Relaxed structures from a DFT study of interstitial H in amorphous In-Ga-Zn oxide (In:Ga:Zn = 2:1:2)

They can include metastable forms and reference structures, such as a clean host or a free molecule. Learned potentials proposed many of the starting structures, and made any amorphous part.

A periodic cell (Ga14HIn28O91Zn28, charge +1), relaxed in r2SCAN:
162
Lattice="12.7228 0 0 0 12.7228 0 0 0 12.7228" pbc="T T T"
Zn 5.856 5.531 0.173
O 4.866 9.065 0.19
Zn 8.878 0.904 0.303
Zn 0.92 6.737 0.296
Ga 4.686 11.092 0.274
O 5.239 0.517 0.428
Ga 1.89 12.595 0.405
O 12.545 2.524 0.528
O 3.345 3.788 0.545
In 8.493 7.053 0.54
O 7.696 9.13 0.565
Ga 1.627 2.84 0.688
Zn 1.407 9.632 0.687
O 2.913 11.09 0.739
O 6.326 3.722 0.796
O 7.955 12.048 0.948
O 9.18 5.093 1.006
O 12.432 8.109 1.117
Ga 11.364 12.275 1.102
O 2.518 1.326 1.35
In 4.662 2.361 1.287
O 10.52 10.565 1.28
Ga 8.646 10.476 1.449
O 0.428 12.08 1.436
H 7.26 2.774 1.642
O 6.486 6.714 1.561
O 2.464 6.828 1.576
O 7.801 1.951 1.841
O 10.369 0.814 2.023
Zn 3.063 5.065 2.017
In 5.902 8.761 2.018
O 5.39 10.934 2.043
In 6.445 0.081 2.209
Zn 11.645 2.384 2.184
O 1.483 3.916 2.328
O 9.619 7.557 2.342
Ga 11.468 7.802 2.633
O 1.742 9.53 2.699
In 9.815 5.319 2.942
Zn 3.525 10.696 2.911
Zn 1.164 0.041 3.103
Ga 2.582 7.903 3.053
O 5.106 1.548 3.202
O 8.665 10.25 3.294
O 10.486 3.393 3.402
O 4.339 5.007 3.421
O 11.722 6.151 3.361
O 4.212 8.717 3.413
In 6.239 5.891 3.526
In 9.009 1.817 3.58
O 0.212 1.698 3.668
Zn 10.555 10.804 3.741
O 6.801 8.042 3.81
Zn 8.7 8.282 3.931
O 11.641 9.096 3.935
O 7.533 0.284 4.003
Ga 1.296 3.189 3.963
O 12.205 11.814 3.981
O 2.769 12.11 3.994
O 8.096 5.282 4.137
Zn 0.62 10.228 4.111
Zn 3.583 1.116 4.489
O 2.053 7.046 4.638
Zn 0.142 6.112 4.888
Zn 6.256 1.617 4.968
Zn 3.461 5.568 5.06
O 5.863 10.63 5.112
In 7.833 11.262 5.083
O 2.53 2.594 5.182
O 0.332 4.22 5.191
In 12.01 0.69 5.316
O 10.151 1.499 5.289
Zn 11.186 3.448 5.33
O 7.731 2.727 5.426
In 5.483 8.534 5.365
O 5.293 6.352 5.497
O 9.444 7.717 5.575
O 9.805 10.739 5.624
Zn 8.363 4.545 5.92
O 4.894 0.762 6.026
In 11.129 8.847 6.008
O 0.759 10.005 6.047
In 4.327 11.349 6.306
O 12.562 7.315 6.396
In 1.851 8.29 6.421
O 10.174 4.53 6.529
O 3.803 9.134 6.578
Zn 8.785 1.686 6.714
O 2.748 5.154 6.837
O 8.062 12.534 6.866
O 12.307 2.279 6.969
In 1.422 3.433 6.984
Zn 8.274 7.346 6.979
O 11.834 12.377 7.062
O 6.679 8.514 7.182
In 5.552 5.308 7.265
O 2.833 12.301 7.294
O 7.615 5.56 7.604
In 0.98 11.508 7.594
In 9.955 11.489 7.626
O 5.259 3.376 7.797
In 4.178 1.448 7.927
O 10.75 9.575 7.892
Zn 12.62 6.695 8.227
O 5.393 11.05 8.183
O 9.777 2.065 8.342
Ga 6.909 12.116 8.286
In 10.818 3.943 8.392
O 0.082 4.775 8.372
O 1.747 7.53 8.421
Ga 11.729 1.181 8.489
Ga 2.855 6.026 8.485
O 4.578 6.622 8.516
O 2.433 2.456 8.561
In 4.907 8.714 8.557
O 6.225 0.978 8.907
O 9 7.709 8.948
Zn 7.685 9.204 8.86
O 8.243 11.021 9.007
O 0.627 0.413 9.086
O 0.435 10.348 9.18
Zn 6.347 3.024 9.306
O 10.693 12.503 9.393
Ga 10.488 8.753 9.478
In 8.21 5.854 9.705
O 3.388 9.556 9.724
Zn 4.013 11.321 9.743
O 3.762 0.481 9.917
O 11.87 2.62 9.945
O 11.951 7.626 9.857
O 2.43 5.133 9.98
O 10.243 5.243 9.956
O 6.39 8.501 10.048
Ga 2.025 1.234 10.08
Zn 8.942 1.948 10.119
O 7.916 3.71 10.102
In 1.434 8.902 10.183
In 0.649 4.107 10.336
In 12.409 11.745 10.609
Zn 9.262 11.781 10.645
O 10.234 10.044 10.794
O 5.277 2.743 10.944
O 7.993 0.489 11.059
In 5.807 0.671 11.078
Ga 11.234 6.305 11.069
In 3.755 4.084 11.174
O 1.924 2.75 11.341
O 5.457 11.248 11.326
O 1.412 0.036 11.427
O 7.543 5.947 11.683
Zn 6.394 9.399 11.657
Zn 11.442 1.986 11.778
O 12.705 5.508 11.809
O 4.451 5.956 11.78
O 0.235 10.132 11.905
O 9.55 2.445 12.019
O 10.173 7.46 12.009
O 1.943 8.118 12.017
O 11.063 12.716 12.052
In 8.147 3.94 12.322
Zn 3.751 7.607 12.265
In 11.197 9.225 12.489

A periodic cell (Ga14HIn28O91Zn28, charge +1), relaxed in HSE06:
162
Lattice="12.7228 0 0 0 12.7228 0 0 0 12.7228" pbc="T T T"
Zn 5.881 5.535 0.17
O 4.854 9.064 0.207
Zn 8.861 0.913 0.311
Zn 0.896 6.753 0.289
Ga 4.673 11.088 0.287
O 5.251 0.536 0.431
Ga 1.878 12.593 0.397
O 12.545 2.546 0.529
In 8.497 7.063 0.538
O 3.35 3.766 0.559
O 7.688 9.13 0.582
Ga 1.628 2.832 0.698
Zn 1.39 9.635 0.684
O 2.901 11.093 0.736
O 6.345 3.713 0.775
O 9.173 5.11 1.008
O 7.947 12.047 0.964
O 12.41 8.115 1.119
Ga 11.347 12.27 1.076
O 10.504 10.565 1.248
O 2.508 1.316 1.339
In 4.68 2.362 1.282
O 0.408 12.095 1.418
Ga 8.64 10.478 1.456
H 7.266 2.769 1.633
O 6.492 6.725 1.567
O 2.457 6.835 1.573
O 7.796 1.951 1.854
O 10.363 0.812 2.003
Zn 3.059 5.066 2.017
In 5.892 8.764 2.022
O 5.382 10.942 2.045
In 6.44 0.081 2.209
Zn 11.632 2.379 2.181
O 1.494 3.906 2.336
O 9.61 7.561 2.342
Ga 11.452 7.809 2.636
O 1.728 9.524 2.701
In 9.804 5.322 2.936
Zn 3.505 10.702 2.908
Zn 1.14 0.056 3.085
Ga 2.582 7.91 3.052
O 5.109 1.551 3.193
O 8.669 10.259 3.3
O 10.462 3.398 3.391
O 4.346 5.054 3.416
O 11.695 6.163 3.373
O 4.207 8.728 3.409
In 6.241 5.911 3.53
In 9.003 1.819 3.581
O 0.192 1.705 3.677
O 6.781 8.052 3.813
Zn 10.556 10.802 3.766
Zn 8.684 8.285 3.924
O 7.532 0.281 3.997
Ga 1.289 3.182 3.967
O 11.63 9.089 3.952
O 12.203 11.816 3.987
O 2.743 12.126 3.964
O 8.089 5.291 4.129
Zn 0.615 10.228 4.129
Zn 3.583 1.098 4.495
O 2.058 7.062 4.641
Zn 0.146 6.115 4.883
Zn 6.257 1.616 4.963
Zn 3.472 5.595 5.068
O 5.883 10.626 5.149
In 7.838 11.278 5.087
O 2.514 2.578 5.179
O 0.333 4.22 5.188
In 12.012 0.685 5.319
O 10.163 1.494 5.267
Zn 11.188 3.448 5.315
O 7.745 2.717 5.415
In 5.487 8.535 5.378
O 5.308 6.35 5.513
O 9.411 7.718 5.58
O 9.789 10.729 5.636
Zn 8.37 4.54 5.908
O 4.895 0.76 6.033
In 11.098 8.81 6.006
O 0.817 10.015 6.053
O 12.563 7.327 6.39
In 1.859 8.294 6.426
In 4.363 11.337 6.351
O 10.174 4.502 6.535
O 3.819 9.119 6.587
Zn 8.812 1.683 6.708
O 2.74 5.143 6.834
O 8.081 12.539 6.867
O 12.316 2.269 6.967
In 1.429 3.419 6.975
Zn 8.254 7.348 6.999
O 11.855 12.368 7.052
O 6.657 8.503 7.199
In 5.562 5.308 7.275
O 2.854 12.272 7.303
O 7.613 5.551 7.613
In 0.996 11.507 7.596
In 9.98 11.475 7.622
O 5.268 3.381 7.794
In 4.192 1.451 7.928
O 10.759 9.56 7.879
Zn 12.628 6.689 8.217
O 5.432 11.058 8.196
Ga 6.938 12.132 8.292
O 9.793 2.065 8.352
In 10.84 3.93 8.385
O 0.09 4.768 8.374
O 1.756 7.521 8.414
Ga 11.743 1.178 8.49
O 2.441 2.437 8.533
Ga 2.852 6.005 8.479
O 4.571 6.601 8.517
In 4.899 8.682 8.565
O 6.236 0.979 8.92
Zn 7.666 9.214 8.872
O 8.982 7.711 8.957
O 8.267 11.024 8.991
O 0.638 0.412 9.083
O 0.46 10.356 9.186
Zn 6.327 3.026 9.326
O 10.719 12.486 9.374
Ga 10.479 8.748 9.466
In 8.229 5.838 9.701
O 3.391 9.56 9.694
Zn 4.046 11.322 9.73
O 11.934 7.619 9.837
O 3.772 0.486 9.903
O 11.885 2.623 9.943
O 10.249 5.238 9.933
O 2.442 5.106 9.971
Ga 2.04 1.236 10.07
Zn 8.933 1.964 10.126
O 7.902 3.718 10.118
O 6.367 8.528 10.055
In 1.457 8.907 10.167
In 0.655 4.107 10.335
Zn 9.286 11.789 10.63
In 12.432 11.751 10.603
O 10.215 10.02 10.787
O 5.249 2.734 10.945
Ga 11.23 6.306 11.049
O 7.994 0.487 11.061
In 5.807 0.675 11.084
In 3.748 4.081 11.197
O 1.925 2.752 11.335
O 5.442 11.261 11.349
O 1.426 0.035 11.416
O 7.563 5.957 11.675
Zn 6.373 9.406 11.672
Zn 11.438 1.997 11.782
O 12.702 5.514 11.784
O 4.431 5.94 11.825
O 0.217 10.137 11.903
O 9.542 2.455 12.025
O 10.185 7.45 12.017
O 1.929 8.123 11.999
O 11.072 12.717 12.028
In 8.159 3.956 12.325
Zn 3.726 7.592 12.313
In 11.189 9.225 12.473

A periodic cell (Ga14HIn28O91Zn28, charge -1), relaxed in r2SCAN:
162
Lattice="12.7228 0 0 0 12.7228 0 0 0 12.7228" pbc="T T T"
O 6.256 3.944 0.03
O 4.876 8.962 0.213
Zn 0.847 6.707 0.297
Ga 4.58 10.868 0.259
Zn 8.727 1.033 0.375
Ga 1.779 12.465 0.435
O 5.33 0.918 0.482
In 8.58 7.124 0.548
O 12.63 2.493 0.564
O 7.713 9.172 0.569
O 3.534 3.573 0.748
O 2.84 10.983 0.735
Ga 1.769 2.688 0.806
Zn 1.335 9.543 0.784
O 9.264 5.165 1.004
O 7.938 12.076 0.983
O 12.422 8.135 1.129
Ga 11.322 12.285 1.102
O 10.49 10.573 1.293
In 5.462 2.78 1.541
O 2.403 6.829 1.483
O 6.583 6.762 1.518
Ga 8.629 10.518 1.478
O 0.344 11.878 1.474
O 2.272 1.08 1.584
O 7.664 2.076 1.798
Zn 3.081 5.035 1.934
O 10.365 0.836 2.033
O 5.326 10.939 2.013
In 5.946 8.767 2.05
In 6.359 0.097 2.173
Zn 11.65 2.394 2.177
O 1.52 3.897 2.341
O 9.66 7.603 2.357
Ga 11.501 7.825 2.666
O 1.816 9.383 2.761
H 5.839 4.121 2.917
In 9.828 5.358 2.964
Zn 3.5 10.63 2.983
Zn 1.191 0.089 3.069
Ga 2.771 7.696 3.106
O 5.109 1.542 3.331
O 8.677 10.245 3.315
O 10.473 3.417 3.365
O 3.98 5.932 3.355
O 11.747 6.171 3.387
In 8.899 1.883 3.492
In 6.22 5.855 3.48
O 4.271 8.771 3.456
O 0.184 1.73 3.709
Zn 10.592 10.82 3.734
O 6.824 8.014 3.825
O 11.669 9.128 3.939
O 7.496 0.293 3.987
Ga 1.285 3.212 3.984
Zn 8.716 8.263 3.953
O 12.269 11.81 4.021
Zn 0.689 10.208 4.081
O 2.784 12.039 4.135
O 8.163 5.442 4.198
Zn 3.571 1.124 4.492
O 1.968 7.125 4.737
Zn 0.134 6.154 4.943
Zn 6.224 1.609 5.025
O 5.898 10.624 5.118
In 7.858 11.299 5.062
O 10.107 1.54 5.22
O 2.524 2.609 5.192
O 0.333 4.248 5.218
Zn 3.423 5.729 5.193
In 11.947 0.699 5.292
Zn 11.171 3.463 5.273
O 7.715 2.751 5.423
In 5.515 8.52 5.38
O 5.353 6.303 5.518
O 9.511 7.808 5.599
O 9.842 10.818 5.616
Zn 8.379 4.561 5.907
In 11.201 8.928 6.03
O 4.824 0.778 6.145
O 0.679 9.979 6.059
In 4.317 11.374 6.238
O 10.2 4.525 6.521
O 12.539 7.325 6.475
In 1.847 8.321 6.498
O 3.825 9.095 6.588
Zn 8.798 1.719 6.695
O 2.817 5.125 6.923
O 8.061 12.555 6.871
O 12.298 2.311 7.007
In 1.446 3.428 7.002
Zn 8.328 7.377 6.962
O 11.806 12.427 7.066
O 6.706 8.496 7.198
In 5.612 5.339 7.307
O 2.854 11.973 7.521
O 7.683 5.597 7.596
In 0.892 11.483 7.584
In 9.923 11.541 7.639
O 5.488 3.361 7.672
O 10.758 9.653 7.901
In 4.322 1.594 8.103
O 5.415 11.015 8.13
O 9.797 2.072 8.345
Zn 12.651 6.666 8.271
Ga 6.901 12.095 8.287
In 10.913 3.914 8.355
O 0.171 4.757 8.417
Ga 11.753 1.187 8.517
O 1.786 7.489 8.475
O 2.436 2.408 8.559
Ga 2.91 5.992 8.594
O 4.623 6.632 8.564
In 4.93 8.738 8.586
O 6.288 0.948 8.948
O 9.06 7.756 8.934
Zn 7.715 9.21 8.869
O 8.25 11.04 9.032
O 0.647 0.395 9.097
O 0.404 10.325 9.189
Zn 6.505 3.04 9.268
Zn 3.746 11.368 9.343
O 10.696 12.524 9.406
Ga 10.534 8.807 9.477
In 8.323 5.867 9.649
O 3.391 9.57 9.734
O 3.753 0.428 9.94
O 10.341 5.272 9.877
O 11.985 7.665 9.854
O 11.929 2.61 9.976
O 2.55 5.013 10.045
Ga 2.052 1.221 10.123
O 8.021 3.752 10.093
O 6.414 8.551 10.072
Zn 8.999 1.957 10.153
In 1.444 8.912 10.198
In 0.748 4.058 10.395
O 5.071 2.645 10.494
In 12.403 11.739 10.617
Zn 9.265 11.837 10.693
O 10.234 10.079 10.803
Ga 11.278 6.326 11.037
O 8.004 0.542 11.113
In 5.752 0.691 11.154
O 2.014 2.705 11.448
In 3.901 4.019 11.398
O 1.385 0.036 11.456
O 5.532 11.281 11.502
O 7.717 6.091 11.608
Zn 6.445 9.475 11.669
Zn 11.501 1.977 11.828
O 12.704 5.481 11.795
O 4.336 5.991 11.853
O 0.245 10.14 11.91
O 9.623 2.466 12.04
O 10.248 7.486 11.999
O 1.851 8.096 12.008
O 11.084 12.711 12.046
In 8.262 3.993 12.342
Zn 3.594 7.564 12.494
In 11.204 9.27 12.499
Zn 6.003 5.877 12.619

A periodic cell (Ga14HIn28O91Zn28, charge -1), relaxed in HSE06:
162
Lattice="12.7228 0 0 0 12.7228 0 0 0 12.7228" pbc="T T T"
O 6.32 3.951 0.089
O 4.86 8.967 0.229
Zn 0.836 6.729 0.292
Ga 4.573 10.872 0.283
Zn 8.708 1.038 0.383
Ga 1.768 12.467 0.42
O 5.353 0.923 0.496
In 8.577 7.133 0.542
O 12.629 2.529 0.563
O 7.7 9.17 0.582
O 3.538 3.576 0.743
O 2.831 10.994 0.73
Ga 1.767 2.697 0.809
Zn 1.328 9.552 0.782
O 9.279 5.186 0.991
O 7.932 12.07 0.998
O 12.406 8.146 1.129
Ga 11.308 12.276 1.082
O 10.474 10.57 1.262
In 5.471 2.776 1.539
O 2.399 6.832 1.481
O 6.583 6.769 1.516
Ga 8.622 10.513 1.486
O 0.33 11.891 1.455
O 2.255 1.084 1.558
O 7.662 2.051 1.832
Zn 3.081 5.038 1.94
O 10.366 0.831 2.017
O 5.324 10.944 2.023
In 5.934 8.761 2.052
In 6.366 0.098 2.182
Zn 11.643 2.386 2.175
O 1.539 3.885 2.357
O 9.65 7.604 2.352
Ga 11.485 7.828 2.661
O 1.812 9.379 2.763
H 5.827 4.119 2.939
In 9.823 5.353 2.948
Zn 1.174 0.094 3.047
Zn 3.488 10.634 2.986
Ga 2.774 7.7 3.101
O 5.115 1.542 3.332
O 3.99 5.949 3.35
O 8.677 10.247 3.32
O 10.453 3.418 3.359
O 11.726 6.178 3.387
In 8.903 1.871 3.498
In 6.221 5.856 3.47
O 4.268 8.778 3.457
O 0.17 1.728 3.714
O 6.805 8.014 3.824
Zn 10.585 10.807 3.753
Zn 8.701 8.249 3.949
O 11.66 9.117 3.949
O 7.5 0.281 3.995
Ga 1.282 3.196 3.99
O 12.256 11.806 4.014
Zn 0.68 10.205 4.089
O 2.749 12.056 4.097
O 8.165 5.451 4.181
Zn 3.573 1.104 4.496
O 1.977 7.131 4.737
Zn 0.141 6.149 4.929
Zn 6.23 1.606 5.014
In 7.863 11.302 5.071
O 10.119 1.534 5.207
O 2.511 2.588 5.196
O 0.335 4.241 5.211
Zn 3.433 5.741 5.193
O 5.915 10.615 5.154
In 11.945 0.683 5.284
Zn 11.175 3.457 5.264
O 7.723 2.745 5.43
In 5.513 8.514 5.383
O 5.362 6.288 5.52
O 9.49 7.822 5.609
O 9.83 10.817 5.628
Zn 8.389 4.562 5.889
In 11.193 8.903 6.028
O 0.692 9.969 6.064
O 4.828 0.77 6.156
In 4.367 11.363 6.293
O 10.2 4.497 6.526
O 12.542 7.324 6.463
In 1.852 8.32 6.492
O 3.835 9.076 6.594
Zn 8.82 1.713 6.693
O 2.793 5.12 6.911
O 8.076 12.557 6.881
O 12.306 2.305 7.007
In 1.446 3.416 6.995
Zn 8.316 7.39 6.98
O 11.825 12.42 7.053
O 6.68 8.485 7.209
In 5.629 5.351 7.312
O 2.857 11.926 7.511
O 7.685 5.599 7.603
In 0.897 11.471 7.582
In 9.942 11.53 7.636
O 5.463 3.392 7.721
O 10.77 9.645 7.889
In 4.336 1.602 8.094
O 5.446 11.027 8.152
Zn 12.657 6.663 8.26
Ga 6.925 12.119 8.304
O 9.814 2.071 8.354
In 10.926 3.904 8.351
O 0.17 4.752 8.417
Ga 11.765 1.185 8.514
O 2.452 2.398 8.533
O 1.791 7.489 8.463
Ga 2.899 5.976 8.577
O 4.608 6.618 8.553
In 4.917 8.714 8.591
O 9.045 7.766 8.942
Zn 7.692 9.222 8.88
O 6.287 0.962 8.961
O 8.267 11.043 9.023
O 0.656 0.394 9.086
O 0.424 10.332 9.197
Zn 6.477 3.055 9.316
Zn 3.766 11.373 9.344
O 10.72 12.509 9.388
Ga 10.53 8.809 9.467
In 8.341 5.864 9.643
O 3.394 9.57 9.721
O 11.971 7.663 9.836
O 3.76 0.445 9.921
O 10.349 5.275 9.86
O 11.94 2.613 9.975
O 2.54 5.008 10.033
Ga 2.059 1.228 10.105
O 8.022 3.765 10.097
O 6.387 8.574 10.075
Zn 8.993 1.969 10.159
In 1.46 8.915 10.187
In 0.737 4.069 10.396
O 5.086 2.652 10.574
In 12.423 11.744 10.61
Zn 9.289 11.844 10.681
O 10.229 10.065 10.796
Ga 11.274 6.335 11.024
O 8.005 0.539 11.111
In 5.754 0.694 11.172
O 1.395 0.039 11.439
O 2.003 2.714 11.431
In 3.864 4.021 11.396
O 5.509 11.297 11.523
O 7.729 6.102 11.596
Zn 6.414 9.484 11.678
Zn 11.5 1.984 11.834
O 12.701 5.496 11.777
O 4.34 5.973 11.861
O 0.235 10.143 11.905
O 9.616 2.471 12.046
O 10.255 7.487 12.005
O 1.852 8.104 11.992
O 11.097 12.711 12.027
In 8.29 4.018 12.33
Zn 3.59 7.551 12.49
In 11.201 9.273 12.484
Zn 6.015 5.857 12.615

A periodic cell (Ga14In28O91Zn28), relaxed in r2SCAN:
161
Lattice="12.7228 0 0 0 12.7228 0 0 0 12.7228" pbc="T T T"
Zn 5.889 5.798 0.014
O 4.863 9.1 0.221
Zn 0.921 6.716 0.319
Ga 4.666 11.159 0.311
Zn 8.764 0.962 0.362
Ga 1.797 12.508 0.418
O 5.202 0.568 0.474
O 12.568 2.517 0.529
In 8.535 7.106 0.528
O 7.704 9.145 0.546
O 3.462 3.566 0.655
Zn 1.351 9.623 0.726
Ga 1.684 2.733 0.774
O 6.363 4.09 0.775
O 2.893 11.058 0.763
O 7.915 11.998 0.897
O 9.303 5.177 0.962
O 12.44 8.12 1.122
Ga 11.321 12.261 1.078
O 10.503 10.544 1.264
In 5.184 2.544 1.382
Ga 8.646 10.472 1.449
O 0.353 11.894 1.433
O 2.259 1.148 1.545
O 6.522 6.814 1.545
O 2.479 6.796 1.592
O 7.637 1.909 1.78
O 10.346 0.81 1.997
Zn 3.119 5.011 1.959
In 5.912 8.812 2.046
O 5.362 10.958 2.082
In 6.468 0.072 2.229
Zn 11.617 2.386 2.156
O 1.498 3.923 2.321
O 9.637 7.612 2.348
Ga 11.484 7.847 2.65
O 1.74 9.495 2.73
In 9.832 5.368 2.927
Zn 3.487 10.699 2.925
Zn 1.152 0.122 3.03
Ga 2.597 7.877 3.071
O 5.1 1.564 3.263
O 10.439 3.416 3.335
O 8.668 10.277 3.301
O 4.369 5.021 3.401
O 11.736 6.19 3.373
O 4.219 8.706 3.434
In 8.904 1.872 3.473
In 6.262 5.911 3.473
O 0.149 1.742 3.678
O 6.816 8.063 3.831
Zn 10.559 10.836 3.751
Zn 8.713 8.309 3.949
O 11.658 9.138 3.945
O 7.516 0.291 4.049
Ga 1.278 3.2 3.955
O 12.203 11.849 3.99
O 2.711 12.076 4.045
O 8.115 5.322 4.121
Zn 0.652 10.297 4.12
Zn 3.554 1.1 4.463
O 2.071 7.028 4.661
Zn 0.155 6.12 4.9
Zn 6.226 1.636 4.98
Zn 3.493 5.558 5.058
O 5.87 10.624 5.14
In 7.835 11.276 5.108
O 10.092 1.558 5.213
O 2.497 2.58 5.178
Zn 11.141 3.468 5.25
O 0.308 4.224 5.188
In 11.944 0.72 5.303
In 5.491 8.525 5.386
O 7.677 2.772 5.454
O 5.319 6.341 5.495
O 9.466 7.751 5.592
O 9.81 10.765 5.633
Zn 8.363 4.571 5.906
O 4.861 0.769 6.045
In 11.163 8.876 6.015
O 0.752 9.995 6.057
In 4.331 11.356 6.321
O 12.574 7.32 6.412
In 1.862 8.283 6.442
O 10.185 4.553 6.491
O 3.809 9.129 6.596
Zn 8.775 1.712 6.69
O 2.767 5.138 6.839
O 8.067 12.551 6.896
O 12.269 2.305 6.995
In 1.416 3.429 6.98
Zn 8.296 7.371 6.998
O 11.823 12.397 7.052
O 6.68 8.512 7.209
In 5.58 5.312 7.273
O 2.853 12.253 7.38
O 7.642 5.571 7.604
In 0.968 11.516 7.581
In 9.942 11.502 7.643
O 5.254 3.398 7.858
O 10.736 9.587 7.895
In 4.186 1.462 7.952
Zn 12.643 6.685 8.238
O 5.404 11.059 8.201
O 9.757 2.091 8.344
In 10.864 3.93 8.336
Ga 6.913 12.136 8.321
O 0.122 4.768 8.381
O 1.776 7.5 8.443
Ga 11.725 1.187 8.502
Ga 2.881 5.983 8.509
O 4.592 6.618 8.526
O 2.409 2.428 8.555
In 4.896 8.716 8.579
O 6.215 0.996 8.932
Zn 7.676 9.214 8.896
O 8.999 7.725 8.967
O 8.241 11.034 9.042
O 0.622 0.406 9.092
O 0.428 10.335 9.155
Zn 6.358 3.042 9.356
O 10.685 12.519 9.385
Ga 10.495 8.761 9.483
In 8.262 5.831 9.706
O 3.376 9.574 9.733
Zn 4 11.345 9.731
O 11.969 7.64 9.845
O 3.769 0.507 9.946
O 10.299 5.253 9.899
O 11.877 2.615 9.958
O 2.483 5.036 9.978
Ga 2.023 1.221 10.097
Zn 8.948 2.001 10.149
O 6.364 8.538 10.08
O 7.922 3.739 10.159
In 1.428 8.905 10.192
In 0.674 4.075 10.357
In 12.398 11.729 10.588
Zn 9.274 11.825 10.681
O 10.254 10.07 10.784
O 5.339 2.762 11.019
Ga 11.26 6.303 11.049
O 7.988 0.525 11.071
In 5.797 0.687 11.123
In 3.761 4.032 11.295
O 1.411 0 11.425
O 1.945 2.717 11.393
O 5.429 11.278 11.356
O 7.59 6.015 11.668
Zn 6.379 9.454 11.682
Zn 11.434 1.983 11.8
O 0.002 5.508 11.797
O 4.286 5.971 11.863
O 0.246 10.116 11.87
O 10.202 7.478 11.968
O 1.902 8.113 12.034
O 11.069 12.704 12.023
O 9.553 2.464 12.055
Zn 3.707 7.674 12.36
In 8.154 3.949 12.45
In 11.208 9.234 12.477

A periodic cell (Ga14HIn28O91Zn28, charge +1), relaxed in r2SCAN:
162
Lattice="12.7228 0 0 0 12.7228 0 0 0 12.7228" pbc="T T T"
Zn 5.926 5.541 0.059
O 4.902 9.058 0.201
Zn 0.948 6.764 0.297
Ga 4.713 11.017 0.275
O 5.383 0.748 0.442
In 8.171 3.644 0.446
Ga 1.92 12.612 0.404
O 3.32 3.797 0.539
O 12.505 2.515 0.578
In 8.535 6.96 0.577
O 7.738 9.106 0.551
Ga 1.609 2.843 0.689
Zn 1.383 9.681 0.71
O 2.946 11.112 0.721
O 8.053 12.037 0.88
Ga 11.442 12.198 1.049
O 6.207 3.91 1.098
O 12.462 8.136 1.113
O 9.331 5.113 1.246
O 10.558 10.531 1.267
O 2.497 1.335 1.383
In 4.682 2.477 1.426
Ga 8.686 10.449 1.421
O 0.478 12.029 1.441
O 6.523 6.731 1.527
O 2.509 6.87 1.564
O 8.215 1.922 1.801
H 9.702 0.932 1.943
Zn 3.042 5.087 1.997
In 5.966 8.769 2.024
O 5.474 11.004 2.009
In 6.591 0.214 2.13
O 10.612 0.68 2.232
Zn 11.684 2.495 2.283
O 1.465 3.928 2.334
O 9.646 7.623 2.378
Ga 11.498 7.875 2.633
O 1.768 9.561 2.706
Zn 3.611 10.738 2.924
Ga 2.624 7.949 3.046
Zn 1.174 0.066 3.108
In 9.88 5.458 3.188
O 5.124 1.557 3.257
O 8.664 10.319 3.272
O 4.312 4.974 3.406
In 6.246 5.807 3.447
O 11.795 6.25 3.408
O 4.258 8.768 3.389
O 10.538 3.472 3.501
O 0.238 1.718 3.689
In 8.769 2.246 3.797
O 6.839 7.994 3.807
Zn 10.569 10.857 3.77
Zn 8.709 8.391 3.943
O 11.658 9.151 3.949
O 7.521 0.392 4.011
Ga 1.332 3.201 3.98
O 12.24 11.83 4.007
O 2.772 12.098 4.007
O 8.055 5.037 4.133
Zn 0.666 10.257 4.134
Zn 3.573 1.104 4.49
O 2.099 7.087 4.629
Zn 0.248 6.139 4.895
Zn 6.188 1.585 5.033
Zn 3.47 5.57 5.048
O 5.868 10.626 5.114
In 7.81 11.345 5.051
O 2.561 2.605 5.197
O 0.371 4.25 5.197
In 11.926 0.721 5.283
O 10.066 1.541 5.287
Zn 11.242 3.47 5.433
O 5.301 6.342 5.442
In 5.517 8.516 5.356
O 9.456 7.644 5.529
O 7.621 2.739 5.605
O 9.76 10.708 5.611
In 11.133 8.798 5.99
O 4.837 0.71 6.051
Zn 8.3 4.574 6.054
O 0.786 10.008 6.062
In 4.312 11.314 6.32
O 12.591 7.314 6.413
In 1.871 8.293 6.444
O 10.144 4.523 6.575
O 3.823 9.12 6.569
Zn 8.787 1.657 6.782
O 2.715 5.2 6.826
O 12.328 2.264 6.917
O 8.038 12.531 6.88
In 1.422 3.453 6.993
Zn 8.284 7.358 6.977
O 11.796 12.376 7.035
In 5.523 5.314 7.235
O 6.688 8.528 7.181
O 2.844 12.244 7.394
O 7.555 5.637 7.563
In 9.946 11.439 7.6
In 0.948 11.512 7.589
O 5.123 3.383 7.72
In 4.108 1.43 7.927
O 10.712 9.507 7.872
Zn 12.625 6.675 8.243
O 5.373 11.021 8.205
O 9.894 1.953 8.335
Ga 6.878 12.098 8.292
In 10.755 3.922 8.449
O 0.053 4.753 8.368
O 1.744 7.534 8.446
Ga 11.703 1.156 8.461
Ga 2.862 6.036 8.491
O 4.575 6.644 8.494
O 2.381 2.448 8.58
In 4.916 8.729 8.568
O 6.128 0.955 8.867
Zn 7.69 9.126 8.878
O 8.216 10.956 8.944
O 8.985 7.623 8.985
O 0.597 0.408 9.081
Zn 6.329 3.017 9.148
O 0.419 10.343 9.183
O 8.05 3.672 9.429
O 10.705 12.402 9.394
Ga 10.469 8.687 9.468
O 3.393 9.575 9.734
Zn 3.993 11.352 9.734
In 8.232 5.724 9.783
O 11.957 7.614 9.885
O 3.719 0.509 9.992
O 11.872 2.617 9.978
O 2.442 5.114 9.968
O 10.292 5.228 10
Ga 1.971 1.247 10.102
Zn 8.87 2.06 10.078
O 6.38 8.486 10.083
In 1.445 8.914 10.179
In 0.653 4.107 10.325
Zn 9.219 11.689 10.522
In 12.379 11.75 10.601
O 10.17 9.969 10.788
O 7.964 0.456 10.855
O 5.387 2.855 10.883
In 5.742 0.748 11.064
Ga 11.265 6.279 11.108
In 3.776 4.09 11.183
O 1.914 2.759 11.362
O 5.474 11.303 11.357
O 1.321 0.085 11.463
O 4.462 5.986 11.749
Zn 6.444 9.412 11.669
Zn 11.386 2.072 11.809
O 0.033 5.506 11.833
O 7.681 5.633 11.804
O 0.19 10.18 11.925
O 9.443 2.485 11.967
O 1.946 8.174 12.03
O 10.959 0.05 12.096
O 10.186 7.406 12.055
Zn 3.744 7.61 12.298
In 11.19 9.185 12.463
Zn 8.861 0.724 12.619
